Relaxed crystal structures

LuMnC (P42/mmc), relaxed in PBE:
{"group": "P4_2/mmc", "cell": {"a": 3.739, "c": 6.451}, "sites": [["Lu", "2e", 0, 0, 0.25], ["Mn", "2b", 0.5, 0.5, 0], ["C", "2c", 0, 0.5, 0]]}

CaMnC (P42/mmc), relaxed in PBE:
{"group": "P4_2/mmc", "cell": {"a": 3.823, "c": 6.993}, "sites": [["Ca", "2e", 0, 0, 0.25], ["Mn", "2b", 0.5, 0.5, 0], ["C", "2c", 0, 0.5, 0]]}

ThMnC (P42/mmc), relaxed in PBE:
{"group": "P4_2/mmc", "cell": {"a": 3.826, "c": 7.239}, "sites": [["Th", "2e", 0, 0, 0.25], ["Mn", "2b", 0.5, 0.5, 0], ["C", "2c", 0, 0.5, 0]]}

LaMnC (P42/mmc), relaxed in PBE:
{"group": "P4_2/mmc", "cell": {"a": 3.853, "c": 7.545}, "sites": [["La", "2e", 0, 0, 0.25], ["Mn", "2b", 0.5, 0.5, 0], ["C", "2c", 0, 0.5, 0]]}

LuThMn2C2 (P4222), relaxed in PBE:
{"group": "P4_222", "cell": {"a": 5.378, "c": 6.831}, "sites": [["Lu", "2a", 0, 0, 0], ["Th", "2b", 0.5, 0.5, 0], ["Mn", "4i", 0, 0.5, 0.2655], ["C", "4n", 0.2396, 0.2396, 0.25]]}
